Relaxed structures from a DFT study of N on O's site in a stack of amorphous Al2O3 between Ru(0001) electrodes

They can include metastable forms and reference structures, such as a clean host or a free molecule. Learned potentials proposed many of the starting structures, and made any amorphous part.

A periodic cell (Al56NO83Ru75), relaxed in r2SCAN:
215
Lattice="9.7515 0 0 0.3751 9.7442 0 0.039 -0.5959 27.3026" pbc="T T T"
Ru 3.318 0.403 0.022
Ru 8.556 1.69 0.006
Ru 1.42 2.348 0.035
Ru 3.993 2.943 0.017
Ru 9.331 4.243 0.002
Ru 4.75 5.514 -0.002
Ru 0.314 6.823 0.019
Ru 5.494 8.206 0.017
Ru 5.939 1.014 0.053
Ru 2.127 4.97 0.059
Ru 8.163 3.194 2.043
Ru 6.306 5.153 2.028
Ru 7.052 7.747 2.034
Ru 2.537 9.049 2.037
Ru 7.433 0.592 2.069
Ru 0.291 1.234 2.052
Ru 2.923 1.904 2.113
Ru 5.539 2.569 2.083
Ru 1.015 3.835 2.131
Ru 3.669 4.488 2.091
Ru 8.927 5.799 2.072
Ru 1.794 6.464 2.067
Ru 4.407 7.079 2.053
Ru 9.68 8.389 2.052
Ru 5.17 9.683 2.058
Ru 3.29 0.387 4.212
Ru 5.93 1.049 4.217
Ru 8.557 1.691 4.211
Ru 1.429 2.325 4.244
Ru 4.054 2.987 4.22
Ru 6.677 3.643 4.204
Ru 9.285 4.291 4.223
Ru 2.172 4.937 4.222
Ru 4.811 5.596 4.208
Ru 7.42 6.242 4.219
Ru 0.281 6.892 4.215
Ru 2.932 7.553 4.192
Ru 5.552 8.18 4.206
Ru 8.183 8.837 4.208
Ru 1.05 9.485 4.226
Ru 4.792 -0.041 6.318
Ru 5.573 2.556 6.349
Ru 6.301 5.147 6.343
Ru 1.784 6.471 6.326
Ru 7.421 0.624 6.363
Ru 0.289 1.26 6.39
Ru 2.924 1.898 6.401
Ru 8.183 3.207 6.385
Ru 1.032 3.857 6.383
Ru 3.674 4.515 6.351
Ru 8.927 5.803 6.369
Ru 4.422 7.097 6.367
Ru 7.042 7.741 6.391
Ru 9.678 8.402 6.379
Ru 2.541 9.064 6.382
Ru 5.874 1.004 8.407
Ru 4.051 3.026 8.389
Ru 6.65 3.647 8.412
Ru 2.204 4.969 8.411
Ru 4.801 5.624 8.408
Ru 7.438 6.267 8.439
Ru 0.295 6.89 8.445
Ru 2.887 7.502 8.403
Ru 5.523 8.203 8.441
Ru 8.195 8.82 8.413
Ru 1.081 9.479 8.423
Ru 3.31 0.373 8.451
Ru 8.557 1.642 8.454
Ru 1.454 2.335 8.466
Ru 9.325 4.336 8.461
O 4.793 -0.039 9.958
O 6.312 3.52 10.312
O 8.656 1.24 10.501
Al 2.706 4.087 10.682
Al 7.904 7.315 10.887
O 1.588 2.551 10.984
Al 9.553 2.603 11.12
O 8.954 4.305 11.144
Al 7.136 4.531 11.425
O 7.364 8.915 11.369
Al 5.314 0 11.691
O 6.652 6.228 11.686
O 4.03 3.723 11.871
O 1.893 5.097 11.967
Al 7.953 0.604 12.051
O 9.18 6.914 12.187
Al 9.944 5.326 12.258
O 3.956 1.132 12.427
O 6.352 1.305 12.381
Al 2.332 1.792 12.401
Al 5.327 2.732 12.743
O 9.184 2.066 12.782
O 5.006 8.537 12.843
O 6.879 3.732 12.968
Al 5.747 6.917 13.1
O 1.662 0.383 13.229
Al 3.152 4.628 13.256
O 4.248 6.067 13.415
O 9.089 9.391 13.381
Al 3.332 -0.251 13.72
O 2.31 2.941 13.706
O 9.505 4.657 13.846
Al 8.881 7.718 13.82
Al 0.079 0.826 14.148
Al 8.227 3.333 14.185
O 7.166 7.319 14.215
O 4.704 3.379 14.414
O 2.428 5.229 14.8
O 0.444 7.175 14.926
O 3.246 8.298 15.039
O 8.631 1.83 15.115
Al 3.297 2.473 15.104
O 3.825 0.786 15.157
Al 0.719 5.384 15.205
Al 3.626 6.516 15.218
O 7.314 4.164 15.544
O 5.34 6.147 15.646
Al 5.567 4.357 15.712
O 0.635 0.178 15.76
Al 6.748 7.46 15.995
Al 1.426 8.17 16.179
O 8.127 8.673 16.395
Al 8.019 0.747 16.489
O 2.247 2.518 16.489
Al 4.017 9.348 16.479
O 9.787 4.801 16.622
O 6.437 1.331 16.729
O 2.649 6.798 16.783
O 5.413 8.397 16.928
Al 8.152 4.651 17.055
Al 1.129 1.324 17.296
N 4.792 3.81 17.257
O 7.528 6.385 17.306
O 2.233 -0.232 17.612
O 0.554 8.023 17.74
O 9.138 1.365 17.87
Al 5.804 2.324 17.932
Al 3.194 3.125 17.92
Al 8.614 7.666 18.092
O 7.171 3.724 18.259
Al 3.063 6.15 18.364
O 4.214 1.643 18.544
O 4.823 6.265 18.574
Al 5.74 7.757 18.577
O 2.498 4.567 18.799
O 1.802 2.136 18.888
Al 5.732 4.777 18.912
O 7.307 8.527 18.995
Al 1.628 8.669 19.024
O 9.496 3.871 19.146
Al 8.55 2.344 19.372
O 6.826 1.554 19.583
O 2.636 7.337 19.596
O 9.072 6.749 19.745
O 5.021 8.726 19.844
Al 1.366 3.706 19.916
Al 3.261 1.476 20.041
O 5.024 3.723 20.105
O 6.789 5.715 20.136
Al 6.168 -0.056 20.201
O 10.117 9.069 20.174
Al 8.646 5.068 20.257
O 2.328 0.025 20.547
Al 6.106 2.675 20.873
O 7.777 3.542 20.927
Al 3.629 8.124 20.867
Al 8.924 8.012 21.028
O 9.436 1.739 21.05
O 2.573 2.861 21.06
O 4.864 1.104 21.165
O 0.525 4.77 21.275
Al 0.737 0.332 21.519
O 7.664 9.261 21.541
Al 6.309 6.135 21.766
O 4.912 7.226 21.936
Al 8.411 2.554 22.309
O 7.955 6.717 22.293
O 2.601 7.914 22.38
O 6.496 2.378 22.59
O 9.895 8.747 22.605
Al 2.609 2.723 22.77
Al 4.978 0.906 22.954
O 1.629 1.259 23.005
Al 0.58 4.778 22.998
O 5.97 5.021 23.127
Al 7.936 -0.197 23.275
O 4.174 2.412 23.506
O 9.022 3.753 23.537
Al 4.096 7.691 23.484
O 2.117 4.181 23.633
O 3.759 -0.251 23.692
O 8.625 1.361 23.707
Al 1.412 7.752 23.678
Al 5.634 3.392 23.842
O 6.244 0.167 23.859
O 0.392 6.308 23.85
Al 8.446 6.686 24.005
Al 2.271 0.415 24.422
O 2.944 6.753 24.538
O 5.537 7.414 24.601
O 8.236 8.298 24.66
Al 5.929 5.73 24.817
Al 8.505 2.669 24.95
Al 2.864 5.058 25.039
O 1.512 8.956 24.989
O 4.619 4.576 25.118
O 6.762 3.023 25.156
O 7.627 5.705 25.177
Al 6.543 8.792 25.177
O 2.812 1.326 25.829
Ru 1.093 8.86 27.206
Ru 6.7 3.013 27.262
Ru 7.52 5.654 27.288
Ru 2.965 6.941 27.265
Ru 8.239 8.272 27.271

A periodic cell (Al56NO83Ru75), relaxed in r2SCAN:
215
Lattice="9.7515 0 0 0.3751 9.7442 0 0.039 -0.5959 27.3026" pbc="T T T"
Ru 3.302 0.393 0.035
Ru 8.539 1.682 0.02
Ru 1.406 2.338 0.046
Ru 3.98 2.936 0.029
Ru 9.317 4.238 0.022
Ru 4.736 5.506 0.01
Ru 7.468 6.242 0.007
Ru 0.301 6.813 0.033
Ru 5.48 8.197 0.026
Ru 5.926 1.006 0.064
Ru 2.114 4.966 0.062
Ru 6.288 5.14 2.045
Ru 7.034 7.738 2.05
Ru 2.519 9.041 2.049
Ru 7.415 0.583 2.085
Ru 0.272 1.224 2.065
Ru 2.905 1.895 2.124
Ru 5.523 2.56 2.096
Ru 8.143 3.185 2.058
Ru 0.997 3.826 2.14
Ru 3.65 4.478 2.105
Ru 8.908 5.788 2.093
Ru 1.776 6.452 2.08
Ru 4.392 7.07 2.066
Ru 9.662 8.38 2.066
Ru 5.151 9.674 2.07
Ru 3.268 0.375 4.221
Ru 5.906 1.04 4.23
Ru 8.534 1.683 4.226
Ru 4.035 2.973 4.232
Ru 6.655 3.628 4.228
Ru 9.26 4.275 4.243
Ru 2.146 4.923 4.232
Ru 4.792 5.583 4.219
Ru 7.395 6.225 4.237
Ru 10.008 6.881 4.226
Ru 2.91 7.541 4.2
Ru 5.53 8.168 4.215
Ru 8.163 8.824 4.22
Ru 1.026 9.474 4.238
Ru 1.405 2.313 4.254
Ru 4.766 -0.055 6.328
Ru 1.756 6.461 6.323
Ru 7.393 0.613 6.373
Ru 0.259 1.247 6.401
Ru 2.894 1.883 6.415
Ru 5.546 2.542 6.376
Ru 8.146 3.196 6.423
Ru 1.003 3.839 6.39
Ru 3.648 4.502 6.357
Ru 6.274 5.127 6.375
Ru 8.898 5.791 6.392
Ru 4.396 7.079 6.372
Ru 7.017 7.727 6.394
Ru 9.652 8.388 6.389
Ru 2.516 9.053 6.39
Ru 5.855 0.986 8.418
Ru 4.014 3.018 8.4
Ru 2.164 4.959 8.392
Ru 4.765 5.611 8.419
Ru 2.856 7.485 8.409
Ru 5.497 8.171 8.442
Ru 8.171 8.802 8.423
Ru 1.055 9.466 8.433
Ru 3.279 0.356 8.46
Ru 8.516 1.623 8.465
Ru 1.425 2.31 8.48
Ru 6.596 3.621 8.49
Ru 9.293 4.335 8.486
Ru 7.412 6.242 8.458
Ru 10.021 6.884 8.454
O 4.786 -0.092 9.91
O 8.595 1.262 10.509
O 6.249 3.485 10.49
Al 2.564 4.087 10.644
Al 7.916 7.38 10.883
O 1.503 2.538 10.978
Al 9.493 2.604 11.15
O 9.02 4.341 11.077
Al 7.232 4.648 11.307
O 7.319 8.951 11.36
O 6.639 6.294 11.616
Al 5.229 -0.009 11.682
O 3.921 3.655 11.69
O 1.881 5.106 11.962
Al 7.86 0.636 12.06
O 3.752 0.897 12.223
O 9.163 6.924 12.192
O 6.24 1.354 12.314
Al 9.952 5.346 12.281
Al 2.296 1.789 12.396
Al 5.48 2.969 12.353
O 9.08 2.081 12.797
O 7.003 3.864 12.873
O 5.022 8.514 12.88
Al 5.734 6.904 13.065
Al 3.183 4.539 13.217
O 1.558 0.412 13.255
O 4.241 6.032 13.359
O 8.995 9.407 13.39
Al 3.269 -0.248 13.65
O 2.355 2.922 13.704
O 9.51 4.628 13.843
Al 8.846 7.723 13.833
O 4.743 3.445 14.027
Al 8.224 3.323 14.142
Al 9.778 0.812 14.157
O 7.148 7.263 14.199
O 2.387 5.219 14.746
O 0.405 7.132 14.914
O 3.188 8.276 14.983
O 3.814 0.777 15.093
O 8.61 1.835 15.142
Al 3.414 2.548 15.155
Al 0.684 5.337 15.222
Al 3.577 6.495 15.151
Al 5.482 4.368 15.398
O 7.229 4.137 15.474
O 5.294 6.143 15.61
O 0.536 0.08 15.748
Al 6.701 7.468 15.955
Al 1.379 8.107 16.146
O 8.104 8.644 16.332
O 2.029 2.411 16.358
Al 3.978 9.304 16.371
Al 7.996 0.698 16.471
N 4.376 3.495 16.558
O 9.622 4.86 16.635
O 2.618 6.772 16.746
O 6.446 1.292 16.821
O 5.377 8.385 16.893
Al 7.956 4.705 17.003
Al 1.068 1.205 17.2
O 7.432 6.443 17.329
O 2.25 -0.245 17.576
Al 5.593 2.506 17.58
Al 2.973 3.083 17.741
O 0.557 8.004 17.743
O 9.131 1.199 17.869
O 6.715 3.912 18.101
Al 8.614 7.657 18.079
Al 3.034 6.14 18.33
O 4.807 6.201 18.517
Al 5.775 7.729 18.528
O 4.21 1.924 18.58
O 2.437 4.538 18.703
O 1.717 2.103 18.837
O 7.334 8.561 18.956
Al 1.652 8.673 19.012
O 9.331 3.737 19.172
Al 5.757 4.915 19.222
Al 8.715 2.038 19.417
O 2.66 7.33 19.58
O 6.988 1.577 19.749
O 9.104 6.729 19.746
O 5.057 8.71 19.801
Al 1.313 3.669 19.865
Al 3.272 1.519 20.023
Al 6.209 -0.037 20.182
O 6.828 5.883 20.191
O 10.14 9.081 20.176
Al 8.666 5.053 20.307
O 5.028 3.873 20.356
O 2.357 0.036 20.499
Al 3.669 8.138 20.845
Al 6.16 2.715 20.893
O 2.536 2.86 21.019
Al 8.948 7.999 21.034
O 4.872 1.11 21.128
O 9.459 1.731 21.105
O 7.738 3.725 21.138
O 0.551 4.751 21.239
O 7.674 9.214 21.543
Al 0.788 0.304 21.551
Al 6.35 6.152 21.856
O 4.94 7.241 21.944
O 8.005 6.707 22.343
Al 8.406 2.577 22.351
O 2.624 7.967 22.359
O 6.487 2.339 22.616
O 9.919 8.742 22.609
Al 2.63 2.729 22.736
Al 5.023 0.924 22.93
O 1.663 1.254 22.993
Al 0.6 4.773 22.978
O 5.984 5.034 23.189
Al 7.953 -0.212 23.277
O 4.181 2.415 23.493
Al 4.125 7.711 23.482
O 9.079 3.738 23.583
O 2.144 4.186 23.603
O 3.794 -0.235 23.696
O 8.632 1.352 23.721
Al 1.452 7.747 23.675
O 6.262 0.141 23.849
O 0.43 6.3 23.846
Al 5.637 3.395 23.856
Al 8.488 6.679 24.052
Al 2.304 0.421 24.421
O 2.963 6.749 24.494
O 5.55 7.412 24.622
O 8.262 8.297 24.688
Al 5.939 5.727 24.879
Al 8.521 2.65 24.975
Al 2.867 5.063 25.026
O 1.545 8.956 24.985
O 4.614 4.567 25.143
O 6.774 3.022 25.167
O 7.649 5.702 25.212
Al 6.558 8.793 25.185
O 2.809 1.329 25.842
Ru 1.084 8.852 27.213
Ru 6.688 3.004 27.274
Ru 2.951 6.932 27.285
Ru 8.228 8.266 27.285

A periodic cell (Al56NO83Ru75), relaxed in r2SCAN:
215
Lattice="9.7515 0 0 0.3751 9.7442 0 0.039 -0.5959 27.3026" pbc="T T T"
Ru 3.314 0.401 0.031
Ru 8.552 1.69 0.012
Ru 1.417 2.346 0.043
Ru 3.991 2.943 0.027
Ru 9.327 4.244 0.012
Ru 4.745 5.515 0.005
Ru 0.312 6.822 0.029
Ru 5.488 8.203 0.022
Ru 5.935 1.011 0.061
Ru 2.123 4.974 0.062
Ru 8.159 3.191 2.05
Ru 6.3 5.15 2.036
Ru 7.048 7.745 2.043
Ru 7.429 0.589 2.078
Ru 0.286 1.231 2.062
Ru 2.918 1.902 2.121
Ru 5.535 2.565 2.091
Ru 1.011 3.832 2.135
Ru 3.663 4.485 2.1
Ru 8.922 5.795 2.081
Ru 1.789 6.46 2.079
Ru 4.405 7.078 2.063
Ru 9.674 8.387 2.06
Ru 2.533 9.049 2.05
Ru 5.164 9.681 2.067
Ru 3.285 0.383 4.221
Ru 5.923 1.043 4.224
Ru 8.55 1.685 4.216
Ru 4.047 2.982 4.227
Ru 6.671 3.636 4.21
Ru 9.279 4.286 4.23
Ru 2.166 4.93 4.229
Ru 4.804 5.591 4.213
Ru 7.414 6.237 4.226
Ru 10.025 6.888 4.222
Ru 2.927 7.548 4.202
Ru 5.546 8.176 4.215
Ru 8.177 8.832 4.216
Ru 1.043 9.48 4.234
Ru 1.423 2.321 4.251
Ru 4.784 -0.047 6.33
Ru 6.292 5.142 6.344
Ru 1.777 6.465 6.33
Ru 7.411 0.617 6.371
Ru 0.281 1.252 6.395
Ru 2.915 1.892 6.412
Ru 5.564 2.545 6.355
Ru 8.179 3.2 6.386
Ru 1.025 3.849 6.389
Ru 3.666 4.509 6.358
Ru 8.92 5.796 6.376
Ru 4.414 7.09 6.376
Ru 7.033 7.735 6.398
Ru 9.67 8.395 6.388
Ru 2.533 9.058 6.391
Ru 5.861 0.994 8.421
Ru 4.047 3.018 8.398
Ru 6.64 3.638 8.402
Ru 2.19 4.961 8.41
Ru 4.793 5.616 8.412
Ru 7.431 6.254 8.441
Ru 0.287 6.883 8.449
Ru 2.878 7.493 8.411
Ru 8.183 8.811 8.421
Ru 1.071 9.472 8.431
Ru 3.298 0.363 8.46
Ru 8.548 1.632 8.453
Ru 1.444 2.326 8.475
Ru 9.312 4.33 8.471
Ru 5.512 8.195 8.451
O 4.756 -0.056 9.969
O 6.259 3.502 10.286
O 8.653 1.211 10.493
Al 2.631 4.083 10.681
Al 7.862 7.291 10.879
O 1.556 2.534 11.004
Al 9.528 2.579 11.137
O 8.936 4.287 11.114
Al 7.11 4.527 11.376
O 7.309 8.882 11.354
Al 5.247 -0.022 11.725
O 6.598 6.215 11.656
O 3.974 3.694 11.797
Al 7.907 0.564 12.015
O 1.853 5.084 11.979
O 9.119 6.882 12.185
O 6.33 1.285 12.329
Al 9.905 5.306 12.265
Al 2.346 1.815 12.441
O 3.952 1.132 12.465
Al 5.289 2.708 12.65
O 9.117 2.058 12.787
O 6.863 3.701 12.887
O 4.955 8.535 12.899
Al 5.693 6.91 13.069
O 1.621 0.433 13.235
Al 3.135 4.57 13.262
O 9.041 9.368 13.348
O 4.255 5.991 13.419
O 2.344 2.943 13.748
O 9.455 4.611 13.84
Al 8.818 7.699 13.815
Al 3.243 -0.268 13.855
Al 9.779 0.812 14.108
Al 8.165 3.295 14.122
O 7.093 7.308 14.212
O 4.71 3.36 14.256
O 2.368 5.21 14.8
O 2.953 8.149 14.8
O 0.333 7.123 14.929
O 8.555 1.81 15.112
Al 3.352 2.543 15.239
Al 0.648 5.355 15.197
Al 3.559 6.525 15.169
O 3.739 0.763 15.335
O 7.205 4.177 15.441
Al 5.443 4.341 15.584
O 0.561 0.098 15.679
O 5.256 6.132 15.702
Al 6.634 7.516 15.97
Al 1.498 8.135 16.044
O 1.855 2.538 16.312
O 8.044 8.72 16.355
Al 7.916 0.77 16.474
O 9.656 4.853 16.642
O 6.37 1.411 16.814
N 4.295 3.475 16.792
O 2.632 6.793 16.757
Al 7.982 4.757 16.926
Al 3.988 0.132 17.03
O 5.369 8.416 16.993
Al 1.046 1.169 17.071
O 7.429 6.481 17.304
O 2.216 -0.16 17.614
Al 2.665 3.405 17.628
O 0.571 8.036 17.673
O 9.165 1.238 17.846
Al 5.552 2.485 17.867
O 6.847 3.947 18.035
Al 8.626 7.714 17.989
Al 3.038 6.255 18.343
O 4.349 1.204 18.441
O 4.801 6.177 18.537
Al 5.821 7.665 18.573
O 1.944 2.257 18.836
O 2.323 4.728 18.762
O 7.367 8.533 18.973
Al 1.631 8.713 18.952
Al 5.783 4.866 19.097
O 9.437 3.711 19.205
Al 8.758 2.049 19.418
O 2.665 7.422 19.585
O 7.04 1.513 19.68
O 5.062 3.395 19.707
O 9.054 6.7 19.742
Al 3.33 1.557 19.933
O 5.109 8.621 19.866
Al 1.373 3.723 19.957
Al 6.214 -0.069 20.161
O 6.709 5.773 20.245
O 0.41 9.079 20.167
Al 8.686 5.016 20.286
O 2.394 0.119 20.519
Al 6.185 2.613 20.823
Al 3.657 8.203 20.862
O 2.65 2.932 21.046
O 7.725 3.649 21.038
Al 8.948 8.004 21.002
O 4.921 1.111 21.102
O 9.501 1.727 21.101
O 0.54 4.76 21.289
O 7.682 9.222 21.528
Al 0.826 0.287 21.557
Al 6.329 6.222 21.887
O 4.892 7.251 21.976
Al 8.413 2.568 22.331
O 7.985 6.732 22.344
O 2.594 8.044 22.361
O 6.474 2.371 22.58
O 9.907 8.74 22.601
Al 2.627 2.735 22.759
Al 5.02 0.935 22.919
O 1.654 1.274 23.004
Al 0.584 4.776 23.026
O 5.959 5.042 23.159
Al 7.951 -0.215 23.261
O 4.188 2.425 23.484
Al 4.103 7.742 23.499
O 9.041 3.743 23.566
O 2.127 4.182 23.633
O 3.791 -0.208 23.696
O 8.619 1.356 23.698
Al 1.432 7.761 23.676
O 6.261 0.147 23.823
Al 5.636 3.408 23.854
O 0.411 6.313 23.861
Al 8.471 6.699 24.054
Al 2.296 0.435 24.428
O 2.944 6.753 24.462
O 5.542 7.434 24.617
O 8.254 8.314 24.688
Al 5.92 5.746 24.87
Al 8.506 2.642 24.97
Al 2.865 5.078 25.039
O 1.54 8.966 24.984
O 4.611 4.574 25.128
O 6.764 3.016 25.154
O 7.628 5.705 25.191
Al 6.551 8.822 25.182
O 2.817 1.345 25.837
Ru 1.093 8.859 27.215
Ru 6.696 3.009 27.269
Ru 7.516 5.652 27.299
Ru 2.96 6.939 27.291
Ru 8.239 8.271 27.279

A periodic cell (Al56NO83Ru75), relaxed in r2SCAN:
215
Lattice="9.7515 0 0 0.3751 9.7442 0 0.039 -0.5959 27.3026" pbc="T T T"
Ru 3.307 0.394 0.034
Ru 8.54 1.681 0.019
Ru 3.984 2.935 0.033
Ru 9.317 4.232 0.012
Ru 4.738 5.508 0.009
Ru 7.469 6.243 0.006
Ru 0.302 6.812 0.032
Ru 5.482 8.194 0.029
Ru 5.922 1.006 0.071
Ru 1.409 2.339 0.05
Ru 2.113 4.961 0.07
Ru 6.291 5.14 2.042
Ru 7.038 7.737 2.049
Ru 2.523 9.038 2.049
Ru 7.42 0.581 2.084
Ru 0.276 1.222 2.065
Ru 2.909 1.892 2.125
Ru 5.526 2.557 2.099
Ru 8.15 3.182 2.055
Ru 1.002 3.822 2.143
Ru 3.654 4.475 2.107
Ru 8.915 5.785 2.087
Ru 1.78 6.451 2.08
Ru 4.395 7.068 2.064
Ru 9.665 8.376 2.064
Ru 5.154 9.671 2.074
Ru 3.275 0.372 4.222
Ru 5.916 1.031 4.227
Ru 8.54 1.675 4.223
Ru 4.039 2.97 4.231
Ru 6.664 3.624 4.216
Ru 9.269 4.274 4.235
Ru 2.156 4.919 4.232
Ru 4.795 5.581 4.216
Ru 7.407 6.224 4.232
Ru 10.015 6.876 4.224
Ru 2.917 7.536 4.201
Ru 5.536 8.163 4.217
Ru 8.168 8.822 4.222
Ru 1.033 9.47 4.236
Ru 1.413 2.309 4.254
Ru 4.775 -0.06 6.331
Ru 6.284 5.127 6.345
Ru 1.766 6.451 6.331
Ru 7.403 0.605 6.383
Ru 0.273 1.239 6.401
Ru 2.906 1.878 6.412
Ru 5.558 2.529 6.356
Ru 8.173 3.186 6.396
Ru 1.016 3.835 6.395
Ru 3.656 4.496 6.359
Ru 8.913 5.782 6.379
Ru 4.406 7.075 6.375
Ru 7.025 7.717 6.396
Ru 9.662 8.382 6.39
Ru 2.522 9.046 6.388
Ru 5.853 0.979 8.423
Ru 4.043 3.003 8.396
Ru 6.629 3.628 8.405
Ru 2.186 4.949 8.405
Ru 4.787 5.601 8.416
Ru 10.032 6.873 8.443
Ru 2.866 7.479 8.409
Ru 5.504 8.164 8.444
Ru 8.173 8.796 8.424
Ru 1.061 9.455 8.433
Ru 3.284 0.347 8.457
Ru 8.544 1.626 8.467
Ru 1.448 2.306 8.479
Ru 9.298 4.319 8.484
Ru 7.421 6.243 8.453
O 4.737 -0.126 9.938
O 6.209 3.542 10.287
O 8.697 1.277 10.542
Al 2.717 4.026 10.652
Al 7.791 7.189 10.89
O 1.623 2.518 10.978
O 8.96 4.309 11.052
Al 9.603 2.616 11.18
O 7.31 8.822 11.23
Al 7.111 4.53 11.381
Al 5.225 -0.127 11.692
Al 7.872 0.458 11.873
O 3.98 3.618 11.857
O 1.872 5.062 11.893
O 6.654 6.175 11.861
O 9.23 6.959 12.05
O 6.333 1.194 12.217
Al 9.936 5.356 12.167
O 3.923 1.025 12.371
Al 2.396 1.871 12.472
Al 5.367 2.632 12.605
O 6.964 3.587 12.825
O 9.405 2.272 12.878
O 4.987 8.475 12.936
O 8.773 -0.266 13.216
Al 3.061 4.634 13.228
O 1.661 0.469 13.271
O 4.224 5.924 13.391
Al 5.746 6.857 13.431
Al 3.301 -0.229 13.745
Al 8.976 7.792 13.658
O 2.456 3 13.811
O 9.474 4.786 13.78
Al 8.312 3.366 14.035
Al 0.076 0.903 14.11
O 7.347 7.507 14.188
O 4.973 2.865 14.296
O 2.324 5.327 14.75
O 0.423 7.27 14.859
O 3.066 8.32 15.032
O 8.547 1.863 15.054
O 3.748 0.764 15.224
Al 0.64 5.485 15.165
Al 3.613 6.525 15.153
Al 3.425 2.549 15.289
O 5.363 6.786 15.286
O 7.302 4.199 15.363
Al 5.896 3.221 15.726
O 0.513 0.196 15.756
Al 6.725 7.773 15.905
Al 1.397 8.199 16.095
O 2.021 2.464 16.45
Al 8.002 0.922 16.485
O 8.025 8.93 16.48
Al 3.888 9.313 16.477
O 9.632 5.037 16.604
O 6.484 1.802 16.717
N 4.447 3.497 16.78
Al 7.953 4.924 16.838
O 2.703 6.813 16.787
O 5.382 8.625 17.009
O 7.392 6.617 17.229
Al 1.034 1.261 17.265
O 2.127 -0.251 17.633
O 0.499 7.972 17.665
Al 3.013 3.049 17.827
O 9.087 1.365 17.898
Al 8.552 7.772 18.042
Al 5.622 2.492 18.129
O 6.976 4.057 18.058
Al 3.087 6.123 18.332
O 4.121 1.599 18.547
O 4.863 6.267 18.519
Al 5.717 7.838 18.53
O 2.509 4.537 18.771
O 1.732 2.109 18.927
Al 1.564 8.561 18.958
O 7.289 8.558 19.043
Al 5.893 4.989 19.071
O 9.478 3.822 19.156
O 6.836 1.582 19.529
Al 8.644 2.248 19.452
O 2.649 7.314 19.584
O 9.036 6.759 19.737
O 5.14 3.594 19.767
Al 1.367 3.711 19.909
O 5.008 8.721 19.872
Al 3.194 1.47 20.04
Al 6.145 -0.034 20.213
Al 8.689 5.058 20.241
O 10.137 9.06 20.155
O 6.806 5.756 20.327
O 2.352 0.037 20.654
Al 6.12 2.665 20.856
O 7.775 3.522 20.887
Al 3.607 8.136 20.885
Al 8.907 8.035 21.024
O 9.429 1.713 21.088
O 2.614 2.908 21.056
O 4.892 1.151 21.153
O 0.524 4.784 21.273
O 7.302 -0.427 21.533
Al 0.747 0.31 21.545
Al 6.34 6.253 21.922
O 4.906 7.275 21.975
Al 8.39 2.572 22.329
O 7.972 6.827 22.376
O 2.583 7.876 22.393
O 6.481 2.445 22.586
O 9.898 8.776 22.608
Al 2.596 2.752 22.775
Al 4.952 0.926 22.955
O 1.609 1.302 23.023
Al 0.567 4.809 23.006
O 5.972 5.066 23.181
Al 7.931 -0.176 23.285
O 4.166 2.44 23.497
O 9.009 3.78 23.53
Al 4.08 7.713 23.518
O 2.11 4.217 23.626
O 3.727 -0.224 23.684
O 8.598 1.39 23.721
Al 1.412 7.764 23.703
O 6.226 0.175 23.834
Al 5.616 3.43 23.871
O 0.39 6.327 23.878
Al 8.46 6.739 24.083
Al 2.248 0.448 24.438
O 2.939 6.777 24.581
O 5.542 7.444 24.608
O 8.24 8.356 24.71
Al 5.915 5.758 24.906
Al 8.496 2.702 24.971
O 1.496 8.98 24.992
O 4.596 4.582 25.124
Al 2.844 5.072 25.062
O 6.75 3.039 25.164
O 7.629 5.724 25.203
Al 6.526 8.842 25.197
O 2.807 1.34 25.84
Ru 1.081 8.853 27.224
Ru 6.687 3.004 27.277
Ru 2.953 6.936 27.277
Ru 8.226 8.265 27.287
